Relaxed structures: Fm-3m KF(100) on Pnma MoO3(100)

1 cell of KF(100) on 1 of MoO3(100), with [01-1] along [010]; the film is strained by +4.6% and −1.2% in the plane and −0.4% along its normal. The learned potential PET-MAD placed the film on the substrate, for up to three pairs of terminations. DFT then relaxed up to 6 Å on each side of the interface, with the rest of the substrate held and the rest of the film rigid, and the same atoms of each slab alone.

The slab of Pnma MoO3(100) alone (6 Mo and 18 O atoms), relaxed in r2SCAN+rVV10:
24
Lattice="3.6869 0 0 0 3.9015 0 0 0 33.6" pbc="T T F"
O 0.919 0.112 6.818
Mo 0.919 0.282 8.475
O 0.918 2.015 8.691
O 2.762 3.886 9.016
O 0.917 0.001 10.853
O 2.76 1.88 11.152
Mo 2.764 3.609 11.38
O 2.765 3.767 13.045
O 0.922 1.817 13.64
Mo 0.922 1.651 15.306
O 0.922 3.819 15.528
O 2.765 1.95 15.836
O 0.922 1.951 17.657
O 2.765 0.082 17.965
Mo 2.765 2.25 18.187
O 2.765 2.085 19.853
O 0.922 0.134 20.448
Mo 0.922 0.303 22.109
O 0.922 2.034 22.33
O 2.766 0.006 22.639
O 0.918 3.9 24.467
O 2.762 1.872 24.789
Mo 2.762 3.607 25
O 2.762 3.772 26.657
